Relaxed structures from a DFT study of As on Si's site at the C core of the basal 30° Shockley partial in SiC (P63mc)

They can include metastable forms and reference structures, such as a clean host or a free molecule. Learned potentials proposed many of the starting structures, and made any amorphous part.

The defect in the dipole's cell (AsC448Si447, charge +1), relaxed in r2SCAN:
896
Lattice="19.1785 -20.1684 -0.681 18.2296 20.1684 0.7312 0 0 12.3107" pbc="T T T"
Si 11.898 0.273 0.049
Si 20.819 -2.199 0.133
C 15.396 -0.331 0.087
C 17.27 -17.957 0.192
Si 20.829 -17.33 0.195
C 20.886 -15.441 0.249
C 20.897 -5.353 0.242
Si 19.107 -4.729 0.229
C 19.052 -2.834 0.159
C 24.432 -2.799 0.185
Si 15.496 -2.221 0.193
Si 26.209 -2.136 0.197
C 15.552 -15.434 0.285
Si 19.111 -14.808 0.26
C 19.141 -12.913 0.291
C 24.501 -12.924 0.314
Si 15.585 -12.289 0.325
Si 20.924 -12.288 0.291
C 15.593 -10.404 0.325
C 20.932 -10.397 0.303
Si 17.37 -9.772 0.302
Si 22.713 -9.76 0.324
C 17.363 -7.879 0.285
C 22.706 -7.86 0.317
Si 15.584 -7.263 0.299
Si 20.919 -7.243 0.284
C 15.564 -5.376 0.272
Si 13.785 -4.76 0.312
Si 24.473 -4.695 0.278
C 13.743 -2.865 0.275
Si 10.26 -2.358 0.337
C 13.806 -12.904 0.364
C 10.257 -10.391 0.427
C 26.288 -10.402 0.384
Si 12.037 -9.777 0.376
C 12.034 -7.893 0.356
Si 10.254 -7.291 0.417
Si 26.285 -7.21 0.392
C 10.25 -5.413 0.421
C 26.281 -5.299 0.359
Si 28.071 -9.766 0.451
C 28.067 -7.855 0.477
Si 8.479 -4.796 0.496
Si 29.895 -4.698 0.544
C 8.487 -2.903 0.535
C 31.673 -5.35 0.597
C 29.94 -2.801 0.604
As 8.678 0.252 0.597
C 3.219 -2.845 0.666
Si 4.992 -2.226 0.65
Si 31.753 -2.191 0.69
C 5.072 -0.327 0.747
C 31.88 -0.297 0.837
Si 3.315 0.314 0.776
Si 35.419 0.321 0.837
Si 30.142 0.344 0.91
C 3.423 2.203 0.873
Si 7.018 2.811 0.935
C 8.842 2.165 0.985
C 30.202 2.243 1.025
Si 33.738 2.845 0.961
C 7.088 4.692 0.996
Si 5.296 5.346 0.964
Si 7.11 7.865 1.041
Si 28.48 2.971 1.142
Si 10.702 5.304 1.124
Si 32.017 5.374 1.069
C 10.69 7.213 1.125
C 28.491 4.827 1.163
Si 26.71 5.42 1.241
C 26.708 7.298 1.232
Si 12.474 7.856 1.206
Si 28.488 7.903 1.172
C 12.464 9.754 1.216
Si 24.926 10.396 1.228
C 24.928 12.28 1.223
Si 12.472 12.924 1.248
C 24.998 2.253 1.316
C 12.497 4.684 1.259
C 23.182 4.753 1.322
Si 16.079 5.351 1.328
Si 21.405 5.372 1.343
C 16.052 7.246 1.284
C 21.384 7.264 1.31
Si 17.829 7.876 1.305
Si 23.154 7.895 1.284
C 17.818 9.765 1.293
C 23.149 9.776 1.266
Si 14.249 10.391 1.262
Si 19.596 10.398 1.292
C 14.253 12.291 1.282
C 19.603 12.292 1.3
Si 17.826 12.914 1.308
Si 23.157 12.904 1.27
C 17.852 14.804 1.339
C 23.172 14.79 1.3
Si 16.079 15.438 1.339
Si 21.406 15.428 1.337
Si 25.074 0.353 1.437
C 14.339 2.189 1.423
C 19.706 2.216 1.428
Si 12.529 2.792 1.358
Si 17.92 2.837 1.427
Si 23.224 2.865 1.372
C 17.865 4.726 1.359
C 16.132 17.334 1.4
Si 17.92 17.963 1.417
C 23.342 -0.297 1.526
Si 19.809 0.321 1.535
C 18.002 19.859 1.495
C 18.059 -0.322 1.575
Si 14.46 0.298 1.602
C 19.93 -17.959 1.72
Si 18.164 -17.328 1.739
C 16.394 -2.847 1.732
C 21.73 -2.822 1.695
Si 18.153 -2.211 1.686
Si 23.502 -2.181 1.689
C 12.663 -0.353 1.694
C 18.215 -15.439 1.793
Si 16.445 -14.805 1.824
Si 21.788 -14.812 1.798
C 21.818 -12.915 1.828
Si 18.251 -12.289 1.835
C 18.26 -10.402 1.84
Si 20.039 -9.767 1.838
C 14.696 -7.881 1.847
C 20.031 -7.871 1.825
Si 18.249 -7.253 1.817
C 18.226 -5.365 1.78
C 23.582 -5.334 1.819
Si 16.444 -4.741 1.793
Si 21.783 -4.717 1.775
C 27.207 -2.721 1.816
Si 12.835 -2.239 1.808
C 16.471 -12.913 1.855
Si 12.924 -12.276 1.914
Si 23.604 -12.29 1.851
C 12.928 -10.398 1.906
C 23.61 -10.395 1.869
Si 14.703 -9.773 1.867
Si 25.393 -9.757 1.914
C 25.388 -7.847 1.92
Si 12.915 -7.27 1.884
Si 23.598 -7.229 1.861
C 12.896 -5.381 1.867
Si 11.118 -4.768 1.946
Si 27.191 -4.653 1.904
Si 9.364 -9.777 1.975
C 9.362 -7.899 1.962
Si 7.589 -7.281 2.022
Si 28.965 -7.222 2.034
C 7.597 -5.401 2.046
C 11.07 -2.836 1.952
C 28.975 -5.318 2.051
Si 5.834 -4.758 2.106
Si 7.658 -2.292 2.124
Si 29.052 -2.159 2.144
Si 32.58 -4.722 2.16
C 5.872 -2.859 2.164
C 32.632 -2.825 2.228
Si 2.344 -2.21 2.216
C 7.807 -0.383 2.228
Si 34.43 -2.201 2.266
C 2.419 -0.314 2.293
Si 0.663 0.319 2.316
Si 5.991 0.299 2.281
Si 27.635 0.55 2.348
C 34.521 -0.306 2.365
Si 32.761 0.33 2.402
C 6.122 2.178 2.444
Si 4.333 2.826 2.431
C 29.274 -0.293 2.455
C 32.845 2.219 2.496
C 4.393 4.715 2.487
Si 9.8 2.744 2.649
Si 31.092 2.861 2.566
C 9.791 4.649 2.625
C 31.125 4.75 2.615
Si 7.998 5.316 2.562
C 8.008 7.223 2.585
C 27.62 2.369 2.705
Si 29.37 5.418 2.694
C 29.377 7.296 2.703
Si 9.793 7.853 2.654
C 9.787 9.756 2.68
Si 11.57 10.394 2.746
Si 25.852 2.918 2.825
C 25.827 4.791 2.798
Si 13.399 5.332 2.801
Si 24.054 5.396 2.845
C 13.375 7.231 2.761
C 24.043 7.282 2.821
Si 15.156 7.867 2.811
Si 20.494 7.884 2.846
Si 25.818 7.902 2.777
C 15.144 9.759 2.807
C 20.485 9.77 2.83
C 25.815 9.777 2.759
Si 16.925 10.394 2.829
Si 22.261 10.4 2.81
C 11.569 12.3 2.772
C 16.931 12.291 2.842
C 22.267 12.29 2.811
Si 15.152 12.915 2.831
Si 20.494 12.913 2.839
C 11.609 2.135 2.899
C 22.356 2.23 2.93
C 15.191 4.713 2.868
C 20.527 4.736 2.894
Si 18.746 5.361 2.89
C 18.721 7.255 2.85
C 15.178 14.808 2.862
C 20.516 14.801 2.87
Si 18.747 15.435 2.888
C 18.794 17.329 2.945
C 26.054 -0.247 2.99
Si 22.447 0.335 3.047
C 17.037 2.205 2.976
Si 15.242 2.825 2.951
Si 20.578 2.848 2.953
C 15.404 -0.335 3.132
C 20.699 -0.311 3.093
Si 17.153 0.31 3.089
C 19.05 -2.834 3.239
Si 20.816 -2.199 3.214
C 17.27 -17.957 3.269
Si 20.831 -17.331 3.272
C 20.887 -15.442 3.326
Si 19.111 -14.808 3.337
C 15.564 -5.376 3.346
C 20.896 -5.353 3.321
Si 19.106 -4.729 3.308
C 13.744 -2.868 3.333
C 24.448 -2.787 3.262
Si 15.495 -2.224 3.259
Si 26.237 -2.117 3.281
Si 11.799 0.254 3.299
C 15.553 -15.434 3.362
C 13.807 -12.904 3.442
C 19.141 -12.913 3.368
C 24.499 -12.922 3.391
Si 15.585 -12.289 3.401
Si 20.924 -12.288 3.369
C 15.593 -10.404 3.4
C 20.932 -10.398 3.38
Si 17.37 -9.772 3.379
Si 22.713 -9.762 3.402
C 12.034 -7.893 3.434
C 17.363 -7.879 3.361
C 22.706 -7.862 3.395
Si 15.584 -7.263 3.376
Si 20.919 -7.244 3.362
C 26.283 -5.299 3.435
Si 13.786 -4.761 3.385
Si 24.479 -4.689 3.355
C 10.257 -10.389 3.505
C 26.288 -10.403 3.462
Si 12.037 -9.777 3.452
Si 28.071 -9.766 3.529
Si 10.254 -7.292 3.486
Si 26.285 -7.21 3.469
C 10.249 -5.418 3.493
C 28.067 -7.855 3.554
Si 8.477 -4.8 3.587
Si 29.893 -4.699 3.626
C 8.476 -2.921 3.649
Si 10.232 -2.322 3.599
C 31.672 -5.351 3.675
C 3.219 -2.845 3.737
C 29.936 -2.803 3.694
Si 4.994 -2.226 3.722
Si 31.748 -2.187 3.775
C 5.081 -0.328 3.794
Si 3.321 0.313 3.835
C 31.86 -0.293 3.933
Si 8.607 0.271 3.869
Si 35.421 0.321 3.916
C 3.426 2.202 3.949
Si 30.102 0.352 4.005
Si 7.033 2.809 4.027
Si 33.738 2.846 4.038
Si 5.297 5.347 4.044
C 8.812 2.141 4.089
C 30.205 2.241 4.109
C 7.082 4.696 4.075
Si 32.018 5.374 4.147
Si 7.11 7.864 4.119
C 10.223 -0.51 4.157
Si 28.474 2.928 4.229
C 28.486 4.803 4.245
Si 10.704 5.303 4.201
C 10.691 7.213 4.201
C 12.504 4.688 4.331
Si 26.712 5.414 4.319
C 26.709 7.295 4.309
Si 12.474 7.855 4.284
Si 28.487 7.905 4.25
C 12.465 9.753 4.294
C 23.149 9.776 4.343
Si 14.249 10.391 4.34
Si 24.926 10.397 4.305
C 24.929 12.281 4.3
Si 12.472 12.924 4.326
Si 23.157 12.905 4.346
C 24.998 2.262 4.39
Si 12.544 2.799 4.431
Si 23.224 2.866 4.447
C 17.864 4.725 4.437
C 23.182 4.754 4.399
Si 16.078 5.349 4.407
Si 21.405 5.373 4.42
C 16.051 7.245 4.362
C 21.384 7.265 4.387
Si 17.828 7.876 4.382
Si 23.154 7.895 4.362
C 17.817 9.765 4.37
Si 19.596 10.398 4.37
C 14.253 12.291 4.36
C 19.603 12.292 4.378
Si 17.826 12.914 4.386
C 17.852 14.804 4.417
C 23.173 14.791 4.374
Si 16.08 15.438 4.416
Si 21.407 15.429 4.412
Si 25.113 0.37 4.498
C 14.358 2.191 4.495
C 19.703 2.215 4.507
Si 17.917 2.835 4.506
C 16.132 17.333 4.477
Si 17.92 17.963 4.495
C 23.363 -0.288 4.587
Si 19.799 0.32 4.615
C 18.003 19.859 4.574
C 18.041 -0.32 4.656
Si 14.541 0.297 4.664
C 19.933 -17.96 4.798
Si 18.165 -17.329 4.817
C 16.384 -2.843 4.811
C 21.734 -2.82 4.77
Si 18.145 -2.209 4.765
Si 23.507 -2.173 4.762
C 12.85 -0.367 4.752
C 18.216 -15.44 4.871
Si 16.445 -14.805 4.902
Si 21.787 -14.809 4.876
C 16.471 -12.912 4.932
C 21.817 -12.913 4.906
Si 18.251 -12.289 4.912
Si 23.605 -12.291 4.929
C 18.26 -10.401 4.917
C 23.61 -10.396 4.947
Si 14.708 -9.778 4.944
Si 20.038 -9.767 4.916
C 14.706 -7.894 4.924
C 20.03 -7.871 4.902
Si 18.247 -7.253 4.894
Si 23.598 -7.229 4.937
C 12.929 -5.42 4.944
C 18.223 -5.364 4.858
C 23.583 -5.334 4.894
Si 16.439 -4.739 4.871
Si 21.785 -4.716 4.852
C 27.198 -2.731 4.897
Si 12.877 -2.264 4.882
Si 12.925 -12.276 4.991
C 12.929 -10.397 4.984
Si 25.393 -9.757 4.991
C 9.365 -7.892 5.04
C 25.388 -7.847 4.997
Si 12.932 -7.289 4.961
Si 11.157 -4.842 5.019
Si 27.188 -4.657 4.982
C 11.169 -3.01 5.02
Si 9.366 -9.774 5.053
Si 7.588 -7.283 5.101
Si 28.965 -7.224 5.112
C 7.589 -5.407 5.126
C 28.973 -5.321 5.13
Si 5.827 -4.76 5.184
Si 32.582 -4.723 5.237
C 5.843 -2.871 5.243
Si 7.6 -2.257 5.201
Si 29.022 -2.147 5.223
C 32.637 -2.828 5.303
Si 2.351 -2.211 5.294
Si 34.432 -2.201 5.343
C 7.612 -0.36 5.296
C 2.438 -0.314 5.37
C 34.528 -0.306 5.44
Si 0.672 0.318 5.393
Si 5.926 0.305 5.371
C 29.162 -0.262 5.516
Si 32.773 0.331 5.471
C 6.101 2.188 5.525
Si 4.33 2.834 5.51
C 32.849 2.221 5.573
Si 31.096 2.863 5.64
C 4.388 4.721 5.565
Si 8.002 5.315 5.638
Si 9.806 2.746 5.696
C 9.797 4.654 5.704
C 31.127 4.752 5.691
C 8.008 7.223 5.663
Si 9.793 7.852 5.731
C 27.591 2.373 5.778
Si 29.372 5.42 5.763
C 13.374 7.229 5.84
C 29.378 7.297 5.778
C 9.787 9.756 5.757
C 25.816 9.779 5.836
Si 11.57 10.394 5.824
C 10.247 -0.516 5.901
Si 25.837 2.929 5.9
C 15.19 4.712 5.949
C 25.822 4.798 5.878
Si 13.396 5.328 5.882
Si 24.051 5.4 5.923
C 18.721 7.255 5.928
C 24.042 7.284 5.899
Si 15.155 7.866 5.889
Si 20.494 7.884 5.924
Si 25.818 7.903 5.854
C 15.143 9.758 5.885
C 20.486 9.77 5.907
Si 16.925 10.394 5.907
Si 22.262 10.401 5.887
C 11.569 12.3 5.85
C 16.931 12.29 5.92
C 22.268 12.291 5.889
Si 15.152 12.915 5.908
Si 20.494 12.913 5.917
C 15.179 14.807 5.94
C 20.517 14.802 5.948
C 25.948 -0.284 6.047
C 11.639 2.154 5.957
C 22.36 2.23 6.007
Si 15.239 2.824 6.032
Si 20.579 2.847 6.03
C 20.528 4.736 5.971
Si 18.747 5.361 5.968
Si 18.748 15.435 5.966
C 18.798 17.331 6.023
Si 22.458 0.336 6.114
Si 27.59 0.554 6.142
C 17.035 2.206 6.058
C 15.396 -0.331 6.243
C 20.707 -0.311 6.166
Si 11.872 0.265 6.203
Si 17.148 0.311 6.187
C 17.27 -17.957 6.347
C 19.052 -2.834 6.314
C 24.432 -2.799 6.341
Si 15.495 -2.22 6.349
Si 20.819 -2.199 6.289
Si 20.832 -17.331 6.351
C 15.552 -15.435 6.441
C 20.887 -15.442 6.404
Si 19.112 -14.808 6.415
C 19.141 -12.913 6.446
Si 20.924 -12.288 6.447
C 17.363 -7.879 6.44
Si 20.919 -7.243 6.439
C 15.563 -5.376 6.427
C 20.897 -5.353 6.398
Si 19.107 -4.729 6.385
Si 24.473 -4.695 6.434
C 13.743 -2.863 6.431
Si 26.209 -2.136 6.352
C 13.806 -12.904 6.52
C 24.501 -12.926 6.469
Si 15.585 -12.289 6.48
C 15.593 -10.404 6.48
C 20.932 -10.398 6.458
C 26.288 -10.403 6.54
Si 12.037 -9.777 6.531
Si 17.37 -9.772 6.458
Si 22.713 -9.761 6.479
C 12.034 -7.893 6.512
C 22.706 -7.86 6.473
Si 15.584 -7.262 6.454
Si 26.285 -7.21 6.547
C 26.281 -5.299 6.514
Si 13.785 -4.759 6.467
Si 10.251 -2.322 6.491
C 10.257 -10.391 6.582
Si 28.07 -9.766 6.606
C 28.067 -7.855 6.633
Si 10.254 -7.29 6.572
C 10.25 -5.415 6.576
Si 8.48 -4.79 6.651
Si 29.895 -4.698 6.699
C 8.487 -2.908 6.69
Si 8.671 0.249 6.746
C 31.673 -5.35 6.752
C 3.219 -2.845 6.821
C 29.94 -2.801 6.759
Si 4.994 -2.224 6.805
Si 31.753 -2.191 6.845
C 5.073 -0.328 6.903
Si 3.322 0.313 6.932
C 31.88 -0.297 6.992
Si 35.419 0.321 6.993
C 3.425 2.202 7.029
Si 30.142 0.344 7.066
C 8.848 2.114 7.146
Si 7.049 2.791 7.093
Si 33.738 2.845 7.117
Si 5.301 5.341 7.12
C 30.202 2.243 7.181
C 7.09 4.685 7.151
Si 32.017 5.374 7.225
Si 7.111 7.864 7.196
Si 28.48 2.971 7.297
C 28.491 4.828 7.319
Si 10.701 5.301 7.279
C 10.69 7.213 7.28
Si 28.488 7.903 7.328
C 12.498 4.684 7.415
Si 26.71 5.42 7.396
C 16.052 7.246 7.439
C 26.708 7.298 7.387
Si 12.474 7.855 7.362
Si 23.154 7.895 7.44
C 12.464 9.754 7.372
C 17.818 9.765 7.448
C 23.149 9.776 7.421
Si 14.249 10.391 7.417
Si 19.596 10.398 7.448
Si 24.926 10.396 7.383
C 14.253 12.291 7.437
C 24.928 12.279 7.378
Si 12.472 12.924 7.404
Si 23.157 12.905 7.425
C 24.998 2.253 7.471
Si 12.529 2.788 7.51
Si 23.224 2.865 7.527
C 17.865 4.726 7.514
C 23.182 4.753 7.478
Si 16.079 5.35 7.484
Si 21.405 5.372 7.498
C 21.384 7.264 7.465
Si 17.829 7.876 7.46
C 19.603 12.292 7.455
Si 17.826 12.914 7.464
C 17.852 14.804 7.495
C 23.173 14.791 7.456
Si 16.08 15.438 7.494
Si 21.408 15.429 7.492
Si 25.074 0.353 7.592
C 14.341 2.189 7.579
C 19.706 2.216 7.584
Si 17.92 2.837 7.583
C 16.132 17.334 7.555
Si 17.92 17.963 7.572
C 18.06 -0.322 7.73
C 23.342 -0.297 7.682
Si 19.809 0.321 7.69
C 18.003 19.859 7.651
Si 18.153 -2.21 7.841
Si 23.502 -2.181 7.845
C 12.663 -0.353 7.85
Si 14.457 0.299 7.756
C 19.931 -17.96 7.875
Si 18.164 -17.328 7.894
C 18.215 -15.439 7.949
C 18.226 -5.365 7.936
Si 16.444 -4.741 7.948
Si 21.783 -4.717 7.931
C 16.395 -2.847 7.887
C 21.73 -2.822 7.85
Si 16.445 -14.805 7.979
Si 21.79 -14.813 7.952
C 16.471 -12.913 8.01
C 21.819 -12.916 7.984
Si 18.251 -12.29 7.99
Si 23.605 -12.291 8.005
C 18.26 -10.402 7.995
C 23.61 -10.396 8.024
Si 14.703 -9.773 8.022
Si 20.039 -9.767 7.994
C 14.695 -7.881 8.002
C 20.031 -7.871 7.98
Si 12.915 -7.27 8.038
Si 18.249 -7.253 7.972
Si 23.598 -7.229 8.016
C 12.895 -5.38 8.022
C 23.582 -5.334 7.975
C 27.207 -2.721 7.971
Si 12.832 -2.237 7.962
Si 12.924 -12.276 8.069
C 12.928 -10.398 8.062
Si 9.364 -9.777 8.13
Si 25.393 -9.757 8.069
C 9.362 -7.9 8.117
C 25.388 -7.847 8.075
Si 11.116 -4.764 8.098
Si 27.191 -4.653 8.059
C 11.068 -2.833 8.105
Si 7.589 -7.281 8.177
Si 28.965 -7.222 8.189
C 7.597 -5.403 8.199
C 28.975 -5.318 8.207
Si 5.836 -4.755 8.26
Si 32.58 -4.722 8.315
C 5.875 -2.857 8.318
Si 7.662 -2.267 8.268
Si 29.051 -2.159 8.299
C 7.826 -0.371 8.346
C 32.632 -2.825 8.383
Si 2.345 -2.21 8.371
Si 34.43 -2.201 8.422
C 2.42 -0.314 8.449
Si 6.021 0.289 8.429
C 34.521 -0.306 8.521
Si 0.664 0.319 8.471
Si 27.635 0.55 8.503
C 29.274 -0.293 8.61
Si 32.761 0.329 8.557
C 6.125 2.174 8.6
Si 4.34 2.823 8.584
C 4.394 4.713 8.643
C 32.845 2.219 8.651
Si 31.092 2.861 8.722
Si 8 5.314 8.713
C 8.008 7.223 8.74
Si 9.785 2.734 8.771
C 9.791 4.647 8.781
C 31.125 4.75 8.77
Si 29.37 5.418 8.85
Si 9.792 7.853 8.808
C 9.787 9.756 8.835
C 27.62 2.369 8.86
C 13.375 7.231 8.916
C 29.377 7.296 8.859
Si 25.818 7.902 8.932
C 25.815 9.777 8.914
Si 11.57 10.394 8.901
C 11.569 12.3 8.928
Si 25.852 2.918 8.98
C 15.191 4.713 9.024
C 20.527 4.736 9.049
C 25.827 4.791 8.953
Si 13.398 5.331 8.955
Si 18.747 5.361 9.046
Si 24.054 5.396 9
C 18.721 7.255 9.006
C 24.043 7.282 8.976
Si 15.155 7.867 8.966
Si 20.494 7.884 9.002
C 15.144 9.759 8.962
C 20.485 9.77 8.985
Si 16.925 10.394 8.984
Si 22.261 10.4 8.965
C 16.931 12.291 8.998
C 22.267 12.29 8.966
Si 15.152 12.915 8.986
Si 20.494 12.913 8.994
C 15.178 14.808 9.018
C 20.516 14.801 9.025
Si 18.747 15.435 9.043
C 26.054 -0.247 9.145
C 11.606 2.135 9.053
C 17.038 2.205 9.131
C 22.356 2.23 9.086
Si 15.242 2.825 9.106
Si 20.578 2.848 9.108
C 18.794 17.329 9.101
C 20.699 -0.311 9.248
Si 17.153 0.31 9.244
Si 22.447 0.335 9.202
C 15.405 -0.335 9.287
C 17.27 -17.957 9.424
Si 20.832 -17.332 9.426
C 19.051 -2.834 9.395
C 24.448 -2.787 9.417
Si 15.496 -2.224 9.413
Si 20.816 -2.199 9.369
Si 26.237 -2.117 9.436
Si 11.799 0.257 9.446
C 15.553 -15.434 9.518
C 20.888 -15.442 9.481
Si 19.111 -14.808 9.492
C 19.141 -12.914 9.524
C 24.499 -12.923 9.547
Si 20.924 -12.288 9.524
C 20.932 -10.398 9.535
Si 17.37 -9.773 9.534
C 17.363 -7.88 9.516
Si 15.585 -7.263 9.531
Si 20.919 -7.244 9.517
C 15.565 -5.377 9.501
C 20.896 -5.353 9.477
Si 13.787 -4.762 9.538
Si 19.106 -4.729 9.464
Si 24.479 -4.689 9.511
C 13.745 -2.869 9.487
C 13.807 -12.904 9.597
Si 15.585 -12.289 9.556
C 15.593 -10.404 9.555
C 26.288 -10.402 9.617
Si 12.037 -9.777 9.607
Si 22.713 -9.762 9.556
C 12.034 -7.894 9.589
C 22.706 -7.862 9.551
Si 10.254 -7.293 9.64
Si 26.285 -7.21 9.624
C 10.248 -5.418 9.646
C 26.283 -5.299 9.59
C 10.257 -10.39 9.661
Si 28.071 -9.765 9.684
C 28.067 -7.855 9.71
Si 8.476 -4.801 9.737
Si 10.23 -2.328 9.746
C 31.672 -5.351 9.83
Si 29.893 -4.699 9.781
C 8.474 -2.922 9.798
C 29.936 -2.803 9.849
C 3.219 -2.845 9.893
Si 4.995 -2.226 9.872
Si 31.748 -2.187 9.93
C 5.086 -0.329 9.947
Si 3.324 0.312 9.988
Si 8.601 0.271 9.964
C 31.86 -0.293 10.088
Si 35.421 0.321 10.071
C 3.427 2.201 10.103
Si 30.102 0.352 10.161
C 8.813 2.138 10.24
Si 7.032 2.809 10.173
Si 33.738 2.846 10.194
C 7.082 4.696 10.23
Si 5.296 5.347 10.197
C 10.214 -0.514 10.319
C 30.205 2.241 10.265
Si 10.703 5.305 10.349
Si 32.018 5.374 10.302
Si 7.11 7.865 10.273
Si 28.474 2.927 10.384
C 28.486 4.803 10.4
C 10.691 7.214 10.356
Si 12.475 7.855 10.439
Si 28.487 7.905 10.406
C 12.465 9.754 10.449
C 24.998 2.262 10.545
C 12.503 4.688 10.486
Si 26.712 5.414 10.474
C 16.052 7.245 10.517
C 21.384 7.265 10.542
C 26.709 7.295 10.465
Si 17.828 7.876 10.538
Si 23.154 7.895 10.517
C 17.817 9.765 10.526
C 23.149 9.776 10.498
Si 14.249 10.391 10.495
Si 19.596 10.398 10.525
Si 24.926 10.397 10.46
C 14.253 12.291 10.515
C 19.603 12.292 10.533
C 24.929 12.281 10.455
Si 12.472 12.924 10.481
Si 17.826 12.914 10.542
Si 23.157 12.905 10.5
C 23.173 14.791 10.528
Si 12.543 2.799 10.578
Si 23.224 2.866 10.602
C 17.864 4.725 10.593
C 23.182 4.754 10.555
Si 16.078 5.349 10.562
Si 21.405 5.373 10.575
C 17.852 14.804 10.573
Si 16.08 15.438 10.572
Si 21.407 15.429 10.567
C 16.133 17.333 10.633
C 23.363 -0.288 10.742
Si 25.113 0.37 10.653
C 14.356 2.19 10.651
C 19.703 2.215 10.663
Si 17.917 2.835 10.661
Si 17.92 17.963 10.65
C 18.003 19.859 10.729
C 18.042 -0.32 10.811
Si 14.544 0.297 10.817
Si 19.799 0.32 10.77
C 21.734 -2.82 10.925
Si 18.146 -2.21 10.92
Si 23.507 -2.173 10.917
C 12.849 -0.369 10.903
C 19.933 -17.96 10.953
Si 18.165 -17.329 10.972
C 18.216 -15.44 11.026
Si 21.785 -14.808 11.031
Si 18.247 -7.253 11.05
C 18.223 -5.364 11.014
C 23.583 -5.334 11.049
Si 16.439 -4.739 11.026
Si 21.785 -4.716 11.007
C 16.384 -2.843 10.966
Si 12.882 -2.268 11.034
Si 16.445 -14.805 11.057
C 16.471 -12.912 11.088
C 21.817 -12.913 11.062
Si 12.925 -12.276 11.146
Si 18.251 -12.289 11.067
Si 23.604 -12.29 11.084
C 12.929 -10.397 11.139
C 18.26 -10.402 11.073
C 23.61 -10.395 11.102
Si 14.708 -9.779 11.1
Si 20.038 -9.767 11.071
Si 25.393 -9.757 11.147
C 14.707 -7.895 11.08
C 20.03 -7.871 11.058
Si 12.933 -7.291 11.116
Si 23.598 -7.229 11.092
C 12.93 -5.421 11.099
Si 27.188 -4.657 11.137
C 27.198 -2.731 11.053
Si 9.366 -9.774 11.208
C 9.365 -7.891 11.196
C 25.388 -7.847 11.153
Si 11.158 -4.848 11.17
C 11.172 -3.014 11.169
Si 7.588 -7.283 11.256
Si 28.965 -7.224 11.267
C 7.589 -5.406 11.28
C 28.973 -5.321 11.285
Si 5.824 -4.764 11.338
Si 7.598 -2.283 11.346
Si 32.582 -4.723 11.392
C 5.841 -2.872 11.398
Si 2.351 -2.211 11.448
Si 29.022 -2.147 11.378
C 7.6 -0.364 11.419
C 32.637 -2.828 11.459
Si 34.432 -2.201 11.498
C 2.438 -0.314 11.524
Si 0.671 0.318 11.548
Si 5.905 0.313 11.521
C 34.527 -0.306 11.596
Si 32.773 0.331 11.626
C 29.162 -0.262 11.671
C 6.099 2.19 11.678
C 32.849 2.221 11.728
Si 4.324 2.837 11.663
C 4.387 4.722 11.72
Si 9.813 2.765 11.821
Si 31.096 2.863 11.796
C 31.127 4.752 11.847
Si 8 5.319 11.789
C 8.008 7.224 11.818
C 27.591 2.373 11.934
C 9.796 4.66 11.857
Si 29.372 5.42 11.919
C 29.378 7.297 11.933
Si 9.793 7.853 11.886
C 9.787 9.756 11.913
C 10.288 -0.555 12.011
C 25.822 4.798 12.033
Si 13.396 5.329 12.036
C 13.374 7.229 11.995
Si 15.155 7.866 12.044
Si 25.818 7.903 12.009
C 15.143 9.758 12.04
C 25.816 9.779 11.991
Si 11.57 10.394 11.979
Si 22.262 10.401 12.042
C 11.569 12.3 12.005
C 22.268 12.291 12.044
C 11.633 2.152 12.113
Si 25.837 2.929 12.055
C 15.189 4.712 12.104
C 20.528 4.736 12.126
Si 18.747 5.361 12.123
Si 24.051 5.4 12.078
C 18.721 7.255 12.083
C 24.042 7.285 12.054
Si 20.494 7.884 12.079
C 20.486 9.77 12.063
Si 16.925 10.394 12.062
C 16.931 12.29 12.075
Si 15.152 12.915 12.064
Si 20.494 12.913 12.072
C 15.179 14.807 12.095
C 20.517 14.802 12.103
Si 18.748 15.435 12.121
C 25.948 -0.284 12.202
C 17.035 2.206 12.213
C 22.36 2.23 12.163
Si 15.239 2.824 12.187
Si 20.58 2.847 12.185
C 18.798 17.331 12.179
C 20.707 -0.311 12.321
Si 17.149 0.311 12.342
Si 22.458 0.336 12.269
Si 27.59 0.554 12.297
